Relaxed surfaces of NbMo3N16Al8H8 (Pmm2)

Miller indices refer to the conventional cell with roughly a = 3.0 Å, b = 21.7 Å, c = 5.3 Å. A slab's termination, or an adsorbate's site, needn't be the most stable one. Unless it was free, the lattice is the bulk crystal's, which may come from another functional.

A (010) slab with Al8Mo2N16Nb2H8 beyond the crystal's formula (Al24H24Mo8N48Nb4), relaxed in r2SCAN:
108
Lattice="6.0728 0 0 3.0382 5.2582 0 0 0 45.9567" pbc="T T F"
H 1.509 0.871 7.391
H 4.563 0.881 7.392
H 3.045 3.51 7.392
H 6.064 3.5 7.391
N 1.515 0.874 8.41
N 4.556 0.877 8.41
N 3.038 3.506 8.41
N 6.071 3.504 8.41
Al 3.038 0.001 9.105
Al 1.521 2.63 9.105
Al 4.552 2.627 9.114
Al 9.107 5.256 9.114
N 3.049 0.007 10.898
N 1.532 2.636 10.898
N 4.548 2.625 10.911
N 9.103 5.254 10.911
Nb 1.544 0.891 12.121
Mo 4.544 0.87 12.121
Mo 3.027 3.499 12.121
Nb 6.1 3.52 12.121
N 3.049 0.007 13.347
N 1.532 2.637 13.347
N 4.548 2.625 13.333
N 9.103 5.254 13.333
Al 3.039 0.001 15.137
Al 1.521 2.63 15.137
Al 4.553 2.627 15.127
Al 9.108 5.256 15.127
N 1.516 0.875 15.838
N 4.556 0.877 15.837
N 3.039 3.506 15.837
N 6.071 3.504 15.838
H 1.509 0.871 16.856
H 4.563 0.881 16.856
H 3.045 3.51 16.856
H 6.065 3.5 16.856
H 3.036 1.752 18.252
H 6.075 1.754 18.252
H 4.558 4.383 18.252
H 7.592 4.381 18.252
N 3.037 1.753 19.271
N 6.074 1.753 19.271
N 4.557 4.382 19.271
N 7.593 4.382 19.271
Al 0 0 19.965
Al 3.037 0 19.965
Al 1.519 2.629 19.965
Al 4.556 2.629 19.965
N 0 0 21.763
N 3.036 0 21.763
N 1.519 2.629 21.763
N 4.555 2.629 21.763
Mo 3.037 1.753 22.978
Mo 6.073 1.753 22.978
Mo 4.556 4.382 22.978
Mo 7.592 4.382 22.978
N 0 0 24.194
N 3.036 0 24.194
N 1.519 2.629 24.194
N 4.555 2.629 24.194
Al 0 0 25.992
Al 3.037 0 25.992
Al 1.519 2.629 25.992
Al 4.556 2.629 25.992
N 3.037 1.753 26.686
N 6.074 1.753 26.686
N 4.557 4.382 26.686
N 7.593 4.382 26.686
H 3.036 1.752 27.705
H 6.075 1.754 27.705
H 4.558 4.383 27.705
H 7.592 4.381 27.705
H 1.509 0.871 29.1
H 4.563 0.881 29.101
H 3.045 3.51 29.101
H 6.065 3.5 29.1
N 1.516 0.875 30.119
N 4.556 0.877 30.119
N 3.039 3.506 30.119
N 6.071 3.504 30.119
Al 3.039 0.001 30.82
Al 1.521 2.63 30.82
Al 4.553 2.627 30.83
Al 9.108 5.256 30.83
N 3.049 0.007 32.61
N 1.532 2.637 32.61
N 4.548 2.625 32.624
N 9.103 5.254 32.624
Nb 1.544 0.891 33.836
Mo 4.544 0.87 33.835
Mo 3.027 3.499 33.835
Nb 6.1 3.52 33.836
N 4.548 2.625 35.045
N 9.103 5.254 35.045
N 3.049 0.007 35.059
N 1.532 2.636 35.059
Al 4.552 2.627 36.843
Al 9.107 5.256 36.843
Al 3.038 0.001 36.852
Al 1.521 2.63 36.852
N 1.515 0.874 37.546
N 4.556 0.877 37.547
N 3.038 3.506 37.547
N 6.071 3.504 37.546
H 1.509 0.871 38.565
H 4.563 0.881 38.565
H 3.045 3.51 38.565
H 6.064 3.5 38.565

A (010) slab with Al8MoN16Nb3H6 beyond the crystal's formula (Al48H46Mo16N96Nb8, net moment 0.3 μB), relaxed in r2SCAN:
214
Lattice="6.0728 0 0 -0.0037 10.5163 0 0 0 45.9567" pbc="T T F"
H 0.026 1.719 7.419
H 3.007 1.727 7.423
H 1.523 4.378 7.421
H 4.544 4.384 7.429
H 3.031 7.044 7.423
H 6.069 7.052 7.426
H 4.557 9.628 7.425
N 3.033 1.759 8.441
N 6.071 1.758 8.436
N 1.517 4.379 8.44
N 4.549 4.379 8.448
N 3.034 7.008 8.441
N 6.065 7.009 8.444
N 1.509 9.647 8.416
N 4.55 9.648 8.443
Al 1.513 2.617 9.107
Al 4.555 2.608 9.101
Al 0.001 5.266 9.104
Al 3.028 5.271 9.113
Al 4.547 7.906 9.101
Al 1.516 7.97 9.053
Al 0.051 10.478 9.058
Al 2.973 10.473 9.05
N 3.07 0.004 10.909
N 6.04 0.027 10.92
N 1.507 2.639 10.926
N 4.57 2.629 10.917
N 0.012 5.244 10.917
N 3.025 5.259 10.93
N 1.533 7.852 10.909
N 4.54 7.89 10.923
Nb 3.061 1.737 12.113
Mo 6.061 1.755 12.124
Mo 1.507 4.387 12.132
Nb 4.581 4.364 12.126
Nb 0.029 6.994 12.113
Mo 3.024 7.016 12.125
Nb 1.547 9.622 12.083
Mo 4.544 9.649 12.117
N 6.068 0.004 13.325
N 1.511 2.628 13.337
N 3.026 5.262 13.343
N 1.533 7.884 13.347
N 4.544 7.896 13.331
N 3.045 10.503 13.345
N 4.569 2.617 13.357
N 0.015 5.251 13.359
Al 0.001 0 15.121
Al 1.518 2.628 15.131
Al 4.56 2.626 15.145
Al 0.005 5.254 15.147
Al 3.035 5.258 15.137
Al 1.522 7.884 15.136
Al 4.552 7.888 15.126
Al 3.039 10.512 15.134
N 0.005 1.747 15.842
N 3.037 1.75 15.842
N 1.522 4.377 15.848
N 4.554 4.381 15.849
N -0.001 7.012 15.841
N 3.04 7.01 15.842
N 1.515 9.64 15.835
N 4.558 9.638 15.836
H 0.015 1.736 16.86
H 3.027 1.749 16.861
H 1.53 4.369 16.866
H 4.546 4.384 16.868
H 3.047 7.011 16.86
H 6.064 7.023 16.859
H 1.505 9.647 16.853
H 4.567 9.638 16.855
H 1.522 0.874 18.254
H 4.556 0.875 18.253
H 0.001 3.503 18.253
H 3.04 3.502 18.254
H 1.518 6.133 18.253
H 4.557 6.133 18.253
H 0.001 8.762 18.253
H 3.036 8.764 18.253
N 1.521 0.875 19.273
N 4.558 0.875 19.273
N 0.002 3.504 19.272
N 3.039 3.504 19.273
N 1.519 6.133 19.272
N 4.556 6.133 19.273
N 0 8.762 19.273
N 3.037 8.762 19.272
Al 1.52 2.628 19.965
Al 4.557 2.628 19.965
Al 0.001 5.257 19.965
Al 3.038 5.257 19.965
Al 1.519 7.886 19.965
Al 4.555 7.886 19.965
Al -0.001 10.515 19.965
Al 3.036 10.515 19.965
N 1.52 2.628 21.764
N 4.556 2.628 21.764
N 0.001 5.257 21.764
N 3.037 5.257 21.764
N 1.518 7.886 21.764
N 4.555 7.886 21.764
N -0.001 10.515 21.764
N 3.035 10.515 21.764
Mo 1.521 0.875 22.978
Mo 4.557 0.875 22.978
Mo 0.001 3.504 22.978
Mo 3.038 3.504 22.978
Mo 1.519 6.133 22.978
Mo 4.555 6.133 22.978
Mo 0 8.762 22.978
Mo 3.036 8.762 22.978
N 1.52 2.628 24.193
N 4.556 2.628 24.193
N 0.001 5.257 24.193
N 3.037 5.257 24.193
N 1.518 7.886 24.193
N 4.555 7.886 24.193
N -0.001 10.515 24.193
N 3.035 10.515 24.193
Al 1.52 2.628 25.992
Al 4.557 2.628 25.992
Al 0.001 5.257 25.992
Al 3.038 5.257 25.992
Al 1.519 7.886 25.992
Al 4.555 7.886 25.992
Al -0.001 10.515 25.992
Al 3.036 10.515 25.992
N 1.521 0.875 26.684
N 4.558 0.875 26.684
N 0.002 3.504 26.684
N 3.039 3.504 26.684
N 1.519 6.133 26.684
N 4.556 6.133 26.684
N 0 8.762 26.684
N 3.037 8.762 26.684
H 1.522 0.874 27.703
H 4.556 0.875 27.703
H 0.001 3.503 27.704
H 3.04 3.502 27.703
H 1.518 6.133 27.704
H 4.557 6.133 27.703
H 0.001 8.762 27.703
H 3.036 8.764 27.704
H 0.015 1.736 29.096
H 3.027 1.749 29.096
H 1.53 4.369 29.091
H 4.546 4.384 29.089
H 3.047 7.011 29.096
H 6.064 7.023 29.097
H 1.505 9.647 29.103
H 4.567 9.638 29.102
N 0.005 1.747 30.114
N 3.037 1.75 30.115
N 1.522 4.377 30.109
N 4.554 4.381 30.108
N -0.001 7.012 30.116
N 3.04 7.01 30.114
N 1.515 9.64 30.122
N 4.558 9.638 30.12
Al 0.001 0 30.836
Al 1.518 2.628 30.825
Al 4.56 2.626 30.812
Al 0.005 5.254 30.81
Al 3.035 5.258 30.82
Al 1.522 7.884 30.821
Al 4.552 7.888 30.831
Al 3.039 10.512 30.823
N 6.068 0.004 32.632
N 1.511 2.628 32.619
N 4.569 2.617 32.6
N 0.015 5.251 32.598
N 3.026 5.262 32.614
N 1.533 7.884 32.61
N 4.544 7.896 32.626
N 3.045 10.503 32.612
Nb 3.061 1.737 33.844
Mo 6.061 1.755 33.833
Mo 1.507 4.387 33.825
Nb 4.581 4.364 33.83
Nb 0.029 6.994 33.844
Mo 3.024 7.016 33.832
Mo 4.544 9.649 33.84
Nb 1.547 9.622 33.874
N 3.07 0.004 35.048
N 6.04 0.027 35.037
N 1.507 2.639 35.031
N 4.57 2.629 35.04
N 0.012 5.244 35.04
N 3.025 5.259 35.026
N 1.533 7.852 35.048
N 4.54 7.89 35.033
Al 1.513 2.617 36.849
Al 3.028 5.271 36.844
Al 4.555 2.608 36.856
Al 0.001 5.266 36.853
Al 4.547 7.906 36.856
Al 1.516 7.97 36.904
Al 0.051 10.478 36.898
Al 2.973 10.473 36.906
N 3.033 1.759 37.516
N 6.071 1.758 37.521
N 1.517 4.379 37.517
N 4.549 4.379 37.508
N 3.034 7.008 37.516
N 6.065 7.009 37.513
N 1.509 9.647 37.541
N 4.55 9.648 37.514
H 0.026 1.719 38.538
H 3.007 1.727 38.533
H 1.523 4.378 38.535
H 4.544 4.384 38.527
H 3.031 7.044 38.534
H 6.069 7.052 38.531
H 4.557 9.628 38.532

A (010) slab with Al8MoN16Nb3H12 beyond the crystal's formula (Al48H52Mo16N96Nb8), relaxed in r2SCAN:
220
Lattice="6.0728 0 0 0.0037 10.5163 0 0 0 48.7454" pbc="T T F"
H 0.027 1.764 6.218
H 0.051 1.773 6.961
H 1.55 0.868 8.776
H 4.585 0.879 8.777
H 0.023 3.515 8.776
H 3.077 3.514 8.775
H 1.559 6.143 8.777
H 4.579 6.133 8.776
H 0.042 8.772 8.776
H 3.061 8.763 8.777
N 1.548 0.878 9.795
N 4.587 0.881 9.795
N 0.03 3.509 9.794
N 3.07 3.51 9.793
N 1.553 6.139 9.795
N 4.586 6.137 9.795
N 0.036 8.768 9.794
N 3.068 8.766 9.795
Al 0.028 0.002 10.498
Al 3.07 0.005 10.492
Al 1.553 2.635 10.488
Al 4.584 2.632 10.497
Al 0.035 5.264 10.49
Al 3.067 5.26 10.498
Al 1.549 7.889 10.499
Al 4.591 7.893 10.489
N 0.023 -0.001 12.295
N 3.081 0.011 12.284
N 1.564 2.641 12.281
N 4.579 2.629 12.295
N 0.046 5.27 12.283
N 3.062 5.258 12.296
N 1.544 7.887 12.296
N 4.602 7.899 12.282
Nb 1.575 0.895 13.505
Mo 4.576 0.875 13.506
Nb 0.058 3.524 13.505
Mo 3.058 3.504 13.505
Mo 1.541 6.133 13.506
Nb 4.614 6.154 13.506
Mo 0.024 8.762 13.506
Nb 3.096 8.783 13.506
N 0.024 0 14.717
N 3.081 0.012 14.732
N 1.564 2.641 14.731
N 4.579 2.629 14.717
N 0.046 5.27 14.731
N 3.062 5.258 14.717
N 1.545 7.887 14.718
N 4.602 7.899 14.732
Al 0.028 0.002 16.512
Al 3.07 0.005 16.522
Al 1.553 2.634 16.521
Al 4.584 2.631 16.511
Al 0.035 5.263 16.521
Al 3.066 5.26 16.512
Al 1.549 7.889 16.512
Al 4.591 7.892 16.521
N 1.547 0.879 17.222
N 4.588 0.881 17.222
N 0.03 3.508 17.221
N 3.07 3.51 17.221
N 1.553 6.139 17.222
N 4.585 6.137 17.222
N 0.036 8.768 17.222
N 3.068 8.766 17.222
H 1.54 0.875 18.241
H 4.595 0.886 18.24
H 0.023 3.503 18.24
H 3.077 3.514 18.24
H 1.56 6.143 18.24
H 4.578 6.133 18.241
H 0.042 8.773 18.24
H 3.061 8.762 18.241
H 0.032 1.757 19.646
H 3.066 1.756 19.646
H 1.549 4.385 19.646
H 4.587 4.386 19.646
H 0.031 7.014 19.646
H 3.07 7.015 19.646
H 1.553 9.644 19.646
H 4.587 9.643 19.646
N 0.031 1.756 20.666
N 3.067 1.756 20.665
N 1.55 4.385 20.665
N 4.586 4.385 20.666
N 0.032 7.015 20.665
N 3.069 7.015 20.666
N 1.552 9.644 20.666
N 4.588 9.644 20.665
Al 0.03 0.003 21.359
Al 3.066 0.004 21.36
Al 1.549 2.633 21.36
Al 4.585 2.633 21.359
Al 0.032 5.262 21.36
Al 3.068 5.262 21.359
Al 1.551 7.891 21.359
Al 4.587 7.891 21.36
N 0.029 0.003 23.158
N 3.066 0.003 23.158
N 1.548 2.632 23.158
N 4.585 2.632 23.158
N 0.031 5.262 23.158
N 3.068 5.261 23.157
N 1.55 7.891 23.157
N 4.587 7.891 23.158
Mo 0.03 1.756 24.373
Mo 3.066 1.756 24.373
Mo 1.549 4.385 24.373
Mo 4.586 4.385 24.373
Mo 0.032 7.014 24.373
Mo 3.068 7.014 24.373
Mo 1.551 9.643 24.373
Mo 4.587 9.643 24.373
N 0.029 0.003 25.588
N 3.066 0.003 25.588
N 1.548 2.632 25.588
N 4.585 2.632 25.588
N 0.031 5.262 25.588
N 3.068 5.261 25.588
N 1.55 7.891 25.588
N 4.587 7.891 25.588
Al 0.03 0.003 27.386
Al 3.066 0.004 27.386
Al 1.549 2.633 27.386
Al 4.585 2.633 27.386
Al 0.032 5.262 27.386
Al 3.068 5.262 27.386
Al 1.551 7.891 27.386
Al 4.587 7.891 27.386
N 0.031 1.756 28.08
N 3.067 1.756 28.08
N 1.55 4.385 28.08
N 4.586 4.385 28.08
N 0.032 7.015 28.08
N 3.069 7.015 28.08
N 1.552 9.644 28.08
N 4.588 9.644 28.08
H 0.032 1.757 29.099
H 3.066 1.756 29.099
H 1.549 4.385 29.099
H 4.587 4.386 29.099
H 0.031 7.014 29.099
H 3.07 7.015 29.099
H 1.553 9.644 29.099
H 4.587 9.643 29.099
H 1.54 0.875 30.505
H 4.595 0.886 30.505
H 0.023 3.503 30.505
H 3.077 3.514 30.506
H 1.56 6.143 30.505
H 4.578 6.133 30.504
H 0.042 8.773 30.505
H 3.061 8.762 30.504
N 1.547 0.879 31.524
N 4.588 0.881 31.524
N 0.03 3.508 31.524
N 3.07 3.51 31.524
N 1.553 6.139 31.523
N 4.585 6.137 31.523
N 0.036 8.768 31.523
N 3.068 8.766 31.523
Al 0.028 0.002 32.234
Al 3.07 0.005 32.224
Al 1.553 2.634 32.225
Al 4.584 2.631 32.234
Al 0.035 5.263 32.224
Al 3.066 5.26 32.234
Al 1.549 7.889 32.233
Al 4.591 7.892 32.224
N 0.024 0 34.028
N 3.081 0.012 34.014
N 1.564 2.641 34.015
N 4.579 2.629 34.029
N 0.046 5.27 34.014
N 3.062 5.258 34.028
N 1.545 7.887 34.028
N 4.602 7.899 34.014
Nb 1.575 0.895 35.24
Mo 4.576 0.875 35.239
Nb 0.058 3.524 35.241
Mo 3.058 3.504 35.24
Mo 1.541 6.133 35.239
Nb 4.614 6.154 35.24
Mo 0.024 8.762 35.239
Nb 3.096 8.783 35.239
N 3.062 5.258 36.45
N 1.544 7.887 36.449
N 0.023 -0.001 36.45
N 3.081 0.011 36.462
N 1.564 2.641 36.464
N 4.579 2.629 36.451
N 0.046 5.27 36.462
N 4.602 7.899 36.463
Al 0.028 0.002 38.247
Al 4.584 2.632 38.248
Al 3.067 5.26 38.247
Al 1.549 7.889 38.246
Al 3.07 0.005 38.254
Al 1.553 2.635 38.257
Al 0.035 5.264 38.255
Al 4.591 7.893 38.256
N 1.548 0.878 38.951
N 4.587 0.881 38.951
N 0.03 3.509 38.951
N 3.07 3.51 38.952
N 1.553 6.139 38.951
N 4.586 6.137 38.951
N 0.036 8.768 38.951
N 3.068 8.766 38.95
H 1.55 0.868 39.969
H 4.585 0.879 39.969
H 0.023 3.515 39.97
H 3.077 3.514 39.97
H 1.559 6.143 39.969
H 4.579 6.133 39.969
H 0.042 8.772 39.969
H 3.061 8.763 39.969
H 0.051 1.773 41.785
H 0.027 1.764 42.527

A (010) slab with Al8Mo4N16H8 beyond the crystal's formula (Al24H24Mo10N48Nb2), relaxed in r2SCAN:
108
Lattice="6.0728 0 0 3.0382 5.2582 0 0 0 45.9444" pbc="T T F"
H 3.036 1.752 7.397
H 6.072 1.752 7.397
H 4.555 4.381 7.397
H 7.591 4.381 7.397
N 3.036 1.752 8.417
N 6.072 1.752 8.417
N 4.555 4.381 8.417
N 7.591 4.381 8.417
Al 4.554 2.628 9.104
Al 7.591 2.628 9.104
Al 6.073 5.257 9.104
Al 9.11 5.257 9.104
N 4.554 2.628 10.906
N 7.59 2.628 10.906
N 6.073 5.257 10.906
N 9.109 5.257 10.906
Mo 3.035 1.752 12.119
Mo 6.072 1.752 12.119
Mo 4.554 4.381 12.119
Mo 7.591 4.381 12.119
N 4.554 2.628 13.335
N 7.59 2.628 13.334
N 6.073 5.257 13.334
N 9.109 5.257 13.335
Al 4.554 2.628 15.132
Al 7.591 2.628 15.132
Al 6.073 5.257 15.132
Al 9.11 5.257 15.132
N 3.036 1.752 15.827
N 6.072 1.752 15.826
N 4.555 4.381 15.826
N 7.591 4.381 15.827
H 3.035 1.751 16.846
H 6.074 1.753 16.845
H 4.556 4.382 16.845
H 7.59 4.38 16.846
H 1.51 0.871 18.238
H 4.563 0.881 18.239
H 3.046 3.51 18.239
H 6.065 3.5 18.238
N 1.516 0.875 19.257
N 4.557 0.877 19.257
N 3.039 3.506 19.257
N 6.072 3.504 19.257
Al 3.039 0.002 19.958
Al 1.522 2.631 19.958
Al 4.553 2.628 19.967
Al 9.108 5.257 19.967
N 3.05 0.008 21.748
N 1.533 2.637 21.748
N 4.548 2.625 21.761
N 9.104 5.254 21.761
Nb 1.544 0.891 22.972
Mo 4.545 0.871 22.972
Mo 3.028 3.5 22.972
Nb 6.1 3.52 22.972
N 3.05 0.008 24.197
N 1.533 2.637 24.197
N 4.548 2.625 24.183
N 9.104 5.254 24.183
Al 3.039 0.002 25.987
Al 1.522 2.631 25.987
Al 4.553 2.628 25.978
Al 9.108 5.257 25.978
N 1.516 0.875 26.687
N 4.557 0.877 26.687
N 3.039 3.506 26.687
N 6.072 3.504 26.687
H 1.51 0.871 27.706
H 4.563 0.881 27.706
H 3.046 3.51 27.706
H 6.065 3.5 27.706
H 3.035 1.751 29.099
H 6.074 1.753 29.099
H 4.556 4.382 29.099
H 7.59 4.38 29.099
N 3.036 1.752 30.118
N 6.072 1.752 30.118
N 4.555 4.381 30.118
N 7.591 4.381 30.118
Al 4.554 2.628 30.812
Al 7.591 2.628 30.812
Al 6.073 5.257 30.812
Al 9.11 5.257 30.812
N 4.554 2.628 32.61
N 7.59 2.628 32.61
N 6.073 5.257 32.61
N 9.109 5.257 32.61
Mo 3.035 1.752 33.825
Mo 6.072 1.752 33.825
Mo 4.554 4.381 33.825
Mo 7.591 4.381 33.825
N 4.554 2.628 35.038
N 7.59 2.628 35.038
N 6.073 5.257 35.038
N 9.109 5.257 35.038
Al 4.554 2.628 36.84
Al 7.591 2.628 36.84
Al 6.073 5.257 36.84
Al 9.11 5.257 36.84
N 3.036 1.752 37.528
N 6.072 1.752 37.528
N 4.555 4.381 37.528
N 7.591 4.381 37.528
H 3.036 1.752 38.547
H 6.072 1.752 38.547
H 4.555 4.381 38.547
H 7.591 4.381 38.547
